Relaxed crystal structures

Mg3Se2S (Cc), relaxed in HSEsol:
{"group": "Cc", "cell": {"a": 7.122, "b": 12.349, "c": 7.116, "beta": 109.19}, "sites": [["Mg", "4a", 0, 0.0774, 0], ["Mg", "4a", 0.0032, 0.2435, 0.5135], ["Mg", "4a", 0.0179, 0.4162, 0.014], ["Se", "4a", 0.3809, 0.0839, 0.1341], ["Se", "4a", 0.3822, 0.2525, 0.6339], ["S", "4a", 0.3817, 0.4187, 0.1345]]}

Mg11InSe8S4 (P1), relaxed in HSEsol:
{"group": "P1", "cell": {"a": 8.237, "b": 12.46, "c": 11.69, "alpha": 90.07, "beta": 91.23, "gamma": 89.83}, "sites": [["In", "1a", 0.0083, 0.0755, 0.0048], ["In", "1a", 0.6033, 0.4095, 0.5357], ["Mg", "1a", 0.499, 0.0728, 0.502], ["Mg", "1a", 0.2369, 0.5828, 0.7561], ["Mg", "1a", 0.7656, 0.5803, 0.2404], ["Mg", "1a", 0.2564, 0.9219, 0.2543], ["Mg", "1a", 0.7553, 0.9186, 0.7496], ["Mg", "1a", 0.5008, 0.4244, 0], ["Mg", "1a", 0.0218, 0.4232, 0.4951], ["Mg", "1a", 0.2728, 0.2494, 0.266], ["Mg", "1a", 0.7546, 0.2469, 0.7535], ["Mg", "1a", 0.5104, 0.7429, 0.0052], ["Mg", "1a", 0.0097, 0.7413, 0.505], ["Mg", "1a", 0.5079, 0.7558, 0.504], ["Mg", "1a", 0.0121, 0.7568, 0.0061], ["Mg", "1a", 0.7613, 0.2541, 0.2502], ["Mg", "1a", 0.2422, 0.259, 0.7612], ["Mg", "1a", 0.0152, 0.4209, 0.9993], ["Mg", "1a", 0.2713, 0.9114, 0.7415], ["Mg", "1a", 0.7596, 0.9166, 0.2553], ["Mg", "1a", 0.282, 0.5763, 0.2564], ["Mg", "1a", 0.7577, 0.584, 0.7453], ["Mg", "1a", 0.5177, 0.0835, 1.0012], ["Mg", "1a", 0.0178, 0.0849, 0.499], ["Se", "1a", 0.2552, 0.0793, 0.8757], ["Se", "1a", 0.7542, 0.0863, 0.3772], ["Se", "1a", 0.4874, 0.6036, 0.6409], ["Se", "1a", 0.0266, 0.5877, 0.1248], ["Se", "1a", 0.5061, 0.9164, 0.1261], ["Se", "1a", 0.0076, 0.9159, 0.6237], ["Se", "1a", 0.7554, 0.4171, 0.877], ["Se", "1a", 0.2989, 0.4149, 0.3921], ["Se", "1a", 0.5065, 0.2523, 0.1226], ["Se", "1a", 0.0008, 0.253, 0.6241], ["Se", "1a", 0.76, 0.7526, 0.8783], ["Se", "1a", 0.2553, 0.7514, 0.3737], ["Se", "1a", 0.7564, 0.7456, 0.3741], ["Se", "1a", 0.2553, 0.7539, 0.8792], ["Se", "1a", 0.0181, 0.2471, 0.1261], ["Se", "1a", 0.488, 0.2143, 0.6531], ["S", "1a", 0.253, 0.4209, 0.8783], ["S", "1a", 0.8173, 0.4189, 0.3426], ["S", "1a", 0.5134, 0.9153, 0.625], ["S", "1a", 0.0044, 0.9175, 0.1329], ["S", "1a", 0.5131, 0.5822, 0.125], ["S", "1a", 0.0006, 0.581, 0.6254], ["S", "1a", 0.7618, 0.0801, 0.8792], ["S", "1a", 0.2566, 0.0814, 0.3757]]}

Mg11GaSe8S4 (P1), relaxed in HSEsol:
{"group": "P1", "cell": {"a": 8.257, "b": 12.322, "c": 11.612, "alpha": 90.58, "beta": 90.36, "gamma": 89.64}, "sites": [["Ga", "1a", 0.0029, 0.0701, 0.0128], ["Ga", "1a", 0.5314, 0.3662, 0.5007], ["Mg", "1a", 0.502, 0.0694, 0.5108], ["Mg", "1a", 0.256, 0.5733, 0.7437], ["Mg", "1a", 0.755, 0.5799, 0.2439], ["Mg", "1a", 0.2581, 0.9235, 0.2538], ["Mg", "1a", 0.7499, 0.9211, 0.7488], ["Mg", "1a", 0.5016, 0.4228, -0.0009], ["Mg", "1a", 0.0037, 0.4253, 0.4924], ["Mg", "1a", 0.2649, 0.2426, 0.2582], ["Mg", "1a", 0.7727, 0.2397, 0.7667], ["Mg", "1a", 0.5096, 0.7429, 0.0021], ["Mg", "1a", 0.0088, 0.7432, 0.5039], ["Mg", "1a", 0.5095, 0.738, 0.504], ["Mg", "1a", 0.0108, 0.7558, -0.0026], ["Mg", "1a", 0.7552, 0.2562, 0.2554], ["Mg", "1a", 0.2445, 0.2529, 0.7662], ["Mg", "1a", 0.0179, 0.4162, 0.9996], ["Mg", "1a", 0.2684, 0.9137, 0.7447], ["Mg", "1a", 0.758, 0.9187, 0.2515], ["Mg", "1a", 0.2689, 0.5827, 0.2461], ["Mg", "1a", 0.7633, 0.5797, 0.742], ["Mg", "1a", 0.5154, 0.0854, -0.0077], ["Mg", "1a", 0.0169, 0.0854, 0.4991], ["Se", "1a", 0.2333, 0.0763, 0.8907], ["Se", "1a", 0.7539, 0.0867, 0.3809], ["Se", "1a", 0.5091, 0.5627, 0.6179], ["Se", "1a", 0.0123, 0.5877, 0.1221], ["Se", "1a", 0.5066, 0.9184, 0.1228], ["Se", "1a", 0.0073, 0.9181, 0.626], ["Se", "1a", 0.7608, 0.4167, 0.8791], ["Se", "1a", 0.2598, 0.4173, 0.372], ["Se", "1a", 0.5074, 0.2518, 0.1227], ["Se", "1a", 0.0068, 0.2562, 0.6257], ["Se", "1a", 0.7577, 0.7506, 0.8724], ["Se", "1a", 0.2578, 0.7522, 0.3744], ["Se", "1a", 0.7587, 0.7487, 0.3736], ["Se", "1a", 0.2607, 0.7458, 0.8714], ["Se", "1a", 0.0093, 0.2369, 0.1243], ["Se", "1a", 0.505, 0.178, 0.6963], ["S", "1a", 0.2568, 0.4192, 0.8784], ["S", "1a", 0.7725, 0.4228, 0.3629], ["S", "1a", 0.5099, 0.9006, 0.6247], ["S", "1a", 0.0072, 0.9206, 0.1289], ["S", "1a", 0.5096, 0.5832, 0.1236], ["S", "1a", 0.0091, 0.5818, 0.6246], ["S", "1a", 0.7819, 0.0745, 0.8938], ["S", "1a", 0.2627, 0.0823, 0.3813]]}

TlMg11Se8S4 (P1), relaxed in HSEsol:
{"group": "P1", "cell": {"a": 11.033, "b": 10.885, "c": 14.381, "alpha": 122.91, "beta": 123.06, "gamma": 68.63}, "sites": [["Tl", "1a", 0.9216, 0.0868, 0.0057], ["Tl", "1a", 0.9456, 0.0215, 0.5115], ["Mg", "1a", 0.4312, 0.5808, 0.2617], ["Mg", "1a", 0.4163, 0.5758, 0.7398], ["Mg", "1a", 0.3311, 0.1756, 0.1293], ["Mg", "1a", 0.3399, 0.1749, 0.6261], ["Mg", "1a", 0.8221, 0.6648, 0.37], ["Mg", "1a", 0.8292, 0.6677, 0.8735], ["Mg", "1a", 0.0202, 0.5066, 0.1363], ["Mg", "1a", 0.0097, 0.4925, 0.6241], ["Mg", "1a", 0.4992, -0.0072, 0.3731], ["Mg", "1a", 0.5063, 0.0038, 0.8781], ["Mg", "1a", 0.7446, 0.2559, 0.2596], ["Mg", "1a", 0.7503, 0.2716, 0.7615], ["Mg", "1a", 0.2599, 0.763, 0.5044], ["Mg", "1a", 0.2523, 0.752, 0.0016], ["Mg", "1a", 0.5793, 0.429, 0.0186], ["Mg", "1a", 0.6026, 0.4118, 0.5124], ["Mg", "1a", 0.0923, 0.9112, 0.2564], ["Mg", "1a", 0.0912, 0.9246, 0.7644], ["Mg", "1a", 0.6597, 0.8286, 0.1241], ["Mg", "1a", 0.6783, 0.8406, 0.6347], ["Mg", "1a", 0.1763, 0.3462, 0.3887], ["Mg", "1a", 0.183, 0.3532, 0.9032], ["Se", "1a", 0.9835, 0.1532, 0.2312], ["Se", "1a", 0.9985, 0.1775, 0.7778], ["Se", "1a", 0.4972, 0.6468, 0.483], ["Se", "1a", 0.4734, 0.6402, 0.9578], ["Se", "1a", 0.4008, 0.2332, 0.35], ["Se", "1a", 0.3985, 0.2369, 0.8481], ["Se", "1a", 0.9056, 0.7331, 0.5991], ["Se", "1a", 0.8937, 0.7329, 0.0949], ["Se", "1a", 0.0652, 0.5764, 0.3525], ["Se", "1a", 0.0615, 0.5693, 0.8458], ["Se", "1a", 0.5766, 0.0733, 0.6026], ["Se", "1a", 0.56, 0.0645, 0.0945], ["Se", "1a", 0.8283, 0.3004, 0.4767], ["Se", "1a", 0.811, 0.3333, 0.9848], ["Se", "1a", 0.3161, 0.8189, 0.7222], ["Se", "1a", 0.3121, 0.8034, 0.215], ["S", "1a", 0.6486, 0.4754, 0.2264], ["S", "1a", 0.6466, 0.4892, 0.724], ["S", "1a", 0.1928, 0.9753, 0.4693], ["S", "1a", 0.1546, 0.9829, 0.9796], ["S", "1a", 0.6879, 0.8596, 0.3108], ["S", "1a", 0.7325, 0.8994, 0.8474], ["S", "1a", 0.2332, 0.3989, 0.5953], ["S", "1a", 0.2449, 0.4075, 0.1137]]}

Mg11InSe8S4 (P1), relaxed in HSEsol:
{"group": "P1", "cell": {"a": 11.01, "b": 10.838, "c": 14.354, "alpha": 122.84, "beta": 123.13, "gamma": 68.63}, "sites": [["In", "1a", 0.9221, 0.0829, 0.0031], ["In", "1a", 0.9557, 0.0066, 0.5137], ["Mg", "1a", 0.4326, 0.5798, 0.2626], ["Mg", "1a", 0.416, 0.577, 0.7411], ["Mg", "1a", 0.3299, 0.1743, 0.1282], ["Mg", "1a", 0.3395, 0.1759, 0.6262], ["Mg", "1a", 0.8254, 0.6719, 0.3739], ["Mg", "1a", 0.8292, 0.6673, 0.8735], ["Mg", "1a", 0.0197, 0.5035, 0.1342], ["Mg", "1a", 0.0085, 0.4859, 0.6227], ["Mg", "1a", 0.4993, 0.9944, 0.3741], ["Mg", "1a", 0.5079, 0.0052, 0.8794], ["Mg", "1a", 0.749, 0.2553, 0.2628], ["Mg", "1a", 0.7481, 0.2728, 0.7622], ["Mg", "1a", 0.2538, 0.7665, 0.5046], ["Mg", "1a", 0.2524, 0.7545, 0.0007], ["Mg", "1a", 0.5831, 0.428, 0.0215], ["Mg", "1a", 0.6047, 0.4086, 0.512], ["Mg", "1a", 0.0927, 0.9111, 0.2542], ["Mg", "1a", 0.0855, 0.926, 0.7572], ["Mg", "1a", 0.661, 0.831, 0.1251], ["Mg", "1a", 0.6771, 0.8384, 0.6346], ["Mg", "1a", 0.1751, 0.3444, 0.3873], ["Mg", "1a", 0.1832, 0.3547, 0.9032], ["Se", "1a", 0.9823, 0.1505, 0.2249], ["Se", "1a", 0.993, 0.1813, 0.7696], ["Se", "1a", 0.494, 0.6461, 0.4831], ["Se", "1a", 0.4761, 0.6404, 0.9605], ["Se", "1a", 0.3998, 0.2332, 0.3491], ["Se", "1a", 0.399, 0.2382, 0.8485], ["Se", "1a", 0.9039, 0.7285, 0.5988], ["Se", "1a", 0.8943, 0.7319, 0.0947], ["Se", "1a", 0.0646, 0.5741, 0.3503], ["Se", "1a", 0.0616, 0.5712, 0.8462], ["Se", "1a", 0.576, 0.0719, 0.6026], ["Se", "1a", 0.5604, 0.0671, 0.0956], ["Se", "1a", 0.8334, 0.2843, 0.4773], ["Se", "1a", 0.8133, 0.3263, 0.9841], ["Se", "1a", 0.3172, 0.8206, 0.7242], ["Se", "1a", 0.3143, 0.8027, 0.2145], ["S", "1a", 0.6531, 0.4783, 0.2312], ["S", "1a", 0.6453, 0.49, 0.7235], ["S", "1a", 0.1857, 0.9806, 0.4677], ["S", "1a", 0.1479, 0.9852, 0.9754], ["S", "1a", 0.6941, 0.8723, 0.3174], ["S", "1a", 0.7359, 0.9022, 0.8503], ["S", "1a", 0.2323, 0.3996, 0.5949], ["S", "1a", 0.2451, 0.4065, 0.1125]]}

Mg11GaSe8S4 (P1), relaxed in HSEsol:
{"group": "P1", "cell": {"a": 10.946, "b": 10.78, "c": 14.285, "alpha": 122.77, "beta": 123.07, "gamma": 68.8}, "sites": [["Ga", "1a", 0.9214, 0.0826, 0.0031], ["Ga", "1a", 0.9563, 0.008, 0.5103], ["Mg", "1a", 0.4336, 0.5797, 0.2634], ["Mg", "1a", 0.4158, 0.5773, 0.7402], ["Mg", "1a", 0.3244, 0.1746, 0.1271], ["Mg", "1a", 0.337, 0.1754, 0.6242], ["Mg", "1a", 0.8249, 0.673, 0.3739], ["Mg", "1a", 0.8308, 0.6712, 0.8751], ["Mg", "1a", 0.0187, 0.5002, 0.1336], ["Mg", "1a", 0.0076, 0.483, 0.6201], ["Mg", "1a", 0.5023, 0.9953, 0.3751], ["Mg", "1a", 0.5114, 0.0067, 0.8806], ["Mg", "1a", 0.7492, 0.2519, 0.2598], ["Mg", "1a", 0.7522, 0.2714, 0.7632], ["Mg", "1a", 0.2541, 0.7689, 0.5048], ["Mg", "1a", 0.2488, 0.7571, 0.0002], ["Mg", "1a", 0.5864, 0.4253, 0.0202], ["Mg", "1a", 0.6083, 0.4072, 0.5126], ["Mg", "1a", 0.091, 0.9104, 0.2512], ["Mg", "1a", 0.0843, 0.9289, 0.7599], ["Mg", "1a", 0.6609, 0.8319, 0.1268], ["Mg", "1a", 0.6812, 0.8425, 0.6387], ["Mg", "1a", 0.1721, 0.3419, 0.383], ["Mg", "1a", 0.1822, 0.3527, 0.901], ["Se", "1a", 0.978, 0.1448, 0.2114], ["Se", "1a", 0.9913, 0.1768, 0.7577], ["Se", "1a", 0.4972, 0.648, 0.4862], ["Se", "1a", 0.475, 0.6409, 0.9606], ["Se", "1a", 0.4001, 0.234, 0.3493], ["Se", "1a", 0.3993, 0.2381, 0.8474], ["Se", "1a", 0.9054, 0.7281, 0.5989], ["Se", "1a", 0.893, 0.7289, 0.0937], ["Se", "1a", 0.0646, 0.5757, 0.3512], ["Se", "1a", 0.0611, 0.57, 0.8444], ["Se", "1a", 0.5752, 0.0734, 0.6031], ["Se", "1a", 0.5558, 0.0663, 0.0941], ["Se", "1a", 0.8358, 0.2767, 0.4744], ["Se", "1a", 0.8204, 0.311, 0.9836], ["Se", "1a", 0.3169, 0.8232, 0.7251], ["Se", "1a", 0.3161, 0.803, 0.2151], ["S", "1a", 0.6538, 0.4775, 0.2305], ["S", "1a", 0.6477, 0.4909, 0.7253], ["S", "1a", 0.1791, 0.9823, 0.4651], ["S", "1a", 0.1325, 0.9916, 0.9768], ["S", "1a", 0.7016, 0.8783, 0.3234], ["S", "1a", 0.7473, 0.9131, 0.8598], ["S", "1a", 0.2313, 0.3988, 0.5921], ["S", "1a", 0.2439, 0.4065, 0.1113]]}

Mg11InSe8S4 (P1), no spin, relaxed in HSEsol:
{"group": "P1", "cell": {"a": 11.016, "b": 10.84, "c": 14.352, "alpha": 122.84, "beta": 123.15, "gamma": 68.64}, "sites": [["Mg", "1a", 0.9221, 0.0829, 0.0031], ["In", "1a", 0.9539, 0.0073, 0.5115], ["Mg", "1a", 0.4306, 0.5809, 0.2612], ["In", "1a", 0.416, 0.5865, 0.7472], ["Mg", "1a", 0.3264, 0.1747, 0.1268], ["Mg", "1a", 0.346, 0.176, 0.6305], ["Mg", "1a", 0.8245, 0.6734, 0.3736], ["Mg", "1a", 0.8293, 0.6791, 0.8782], ["Mg", "1a", 0.0146, 0.5043, 0.1328], ["Mg", "1a", 0.0045, 0.4925, 0.6253], ["Mg", "1a", 0.4978, 0.9961, 0.3739], ["Mg", "1a", 0.5165, 0.0098, 0.8839], ["Mg", "1a", 0.7545, 0.2581, 0.2645], ["Mg", "1a", 0.7526, 0.2734, 0.7699], ["Mg", "1a", 0.2534, 0.7665, 0.4999], ["Mg", "1a", 0.2443, 0.7658, 0.0029], ["Mg", "1a", 0.591, 0.4246, 0.0224], ["Mg", "1a", 0.6019, 0.4099, 0.5091], ["Mg", "1a", 0.0912, 0.9231, 0.2577], ["Mg", "1a", 0.0811, 0.934, 0.7652], ["Mg", "1a", 0.6662, 0.8406, 0.1291], ["Mg", "1a", 0.6779, 0.8419, 0.6392], ["Mg", "1a", 0.1704, 0.3428, 0.3819], ["Mg", "1a", 0.1826, 0.3579, 0.9057], ["Se", "1a", 0.9809, 0.1558, 0.225], ["Se", "1a", 0.9917, 0.1837, 0.7644], ["Se", "1a", 0.4945, 0.6482, 0.4832], ["Se", "1a", 0.476, 0.6484, 0.9671], ["Se", "1a", 0.3994, 0.2355, 0.3502], ["Se", "1a", 0.3986, 0.242, 0.8506], ["Se", "1a", 0.9038, 0.7325, 0.5998], ["Se", "1a", 0.8968, 0.7373, 0.0981], ["Se", "1a", 0.0648, 0.5773, 0.3521], ["Se", "1a", 0.0609, 0.5742, 0.8481], ["Se", "1a", 0.5787, 0.0743, 0.6037], ["Se", "1a", 0.5601, 0.0736, 0.0977], ["Se", "1a", 0.833, 0.2889, 0.4795], ["Se", "1a", 0.8156, 0.3266, 0.9862], ["Se", "1a", 0.3137, 0.828, 0.7244], ["Se", "1a", 0.3124, 0.8054, 0.2157], ["S", "1a", 0.6517, 0.4813, 0.2316], ["S", "1a", 0.6457, 0.4918, 0.7255], ["S", "1a", 0.1886, 0.9856, 0.4716], ["S", "1a", 0.1469, 0.9906, 0.9774], ["S", "1a", 0.6897, 0.8708, 0.314], ["S", "1a", 0.7353, 0.9053, 0.8511], ["S", "1a", 0.2341, 0.4031, 0.5972], ["S", "1a", 0.2426, 0.409, 0.1135]]}

Mg23Sb2Se15S8 (P1), relaxed in HSEsol:
{"group": "P1", "cell": {"a": 11.076, "b": 10.888, "c": 14.4, "alpha": 122.98, "beta": 123.6, "gamma": 68.6}, "sites": [["Sb", "1a", 0.9439, 0.0542, 0.0136], ["Sb", "1a", 0.4778, 0.6445, 0.4671], ["Mg", "1a", 0.9193, 0.0746, 0.4976], ["Mg", "1a", 0.4157, 0.5771, 0.2382], ["Mg", "1a", 0.4283, 0.5721, 0.7506], ["Mg", "1a", 0.345, 0.1821, 0.1348], ["Mg", "1a", 0.3262, 0.1687, 0.6225], ["Mg", "1a", 0.8203, 0.6731, 0.3764], ["Mg", "1a", 0.8271, 0.668, 0.8734], ["Mg", "1a", 0.0279, 0.5009, 0.1399], ["Mg", "1a", 0.0129, 0.503, 0.6302], ["Mg", "1a", 0.5099, -0.0055, 0.3787], ["Mg", "1a", 0.5007, 0.0016, 0.8798], ["Mg", "1a", 0.7414, 0.2761, 0.2661], ["Mg", "1a", 0.7579, 0.2521, 0.7551], ["Mg", "1a", 0.243, 0.7633, 0.5043], ["Mg", "1a", 0.2622, 0.7602, 0.0006], ["Mg", "1a", 0.5927, 0.4126, 0.0106], ["Mg", "1a", 0.5945, 0.4145, 0.5181], ["Mg", "1a", 0.0955, 0.9163, 0.2666], ["Mg", "1a", 0.097, 0.9219, 0.7586], ["Mg", "1a", 0.6785, 0.8377, 0.1403], ["Mg", "1a", 0.6721, 0.8412, 0.6342], ["Mg", "1a", 0.1827, 0.351, 0.3975], ["Mg", "1a", 0.1688, 0.3434, 0.8816], ["Se", "1a", 0.9832, 0.1653, 0.2473], ["Se", "1a", 0.9842, 0.151, 0.7224], ["Se", "1a", 0.4957, 0.6422, 0.9748], ["Se", "1a", 0.3986, 0.2274, 0.3484], ["Se", "1a", 0.397, 0.2334, 0.8466], ["Se", "1a", 0.9045, 0.7398, 0.6037], ["Se", "1a", 0.9029, 0.7292, 0.0988], ["Se", "1a", 0.0524, 0.5709, 0.3488], ["Se", "1a", 0.064, 0.5794, 0.8511], ["Se", "1a", 0.5636, 0.0755, 0.6015], ["Se", "1a", 0.5747, 0.0694, 0.1041], ["Se", "1a", 0.8235, 0.3156, 0.4823], ["Se", "1a", 0.8338, 0.2962, 0.9817], ["Se", "1a", 0.3204, 0.809, 0.7246], ["Se", "1a", 0.3092, 0.8189, 0.2141], ["S", "1a", 0.6456, 0.4853, 0.2192], ["S", "1a", 0.6569, 0.4788, 0.7338], ["S", "1a", 0.1423, 0.9899, 0.4756], ["S", "1a", 0.1819, 0.986, 0.9742], ["S", "1a", 0.7314, 0.8989, 0.3494], ["S", "1a", 0.72, 0.8992, 0.8469], ["S", "1a", 0.2371, 0.4007, 0.6036], ["S", "1a", 0.2312, 0.3949, 0.0896]]}
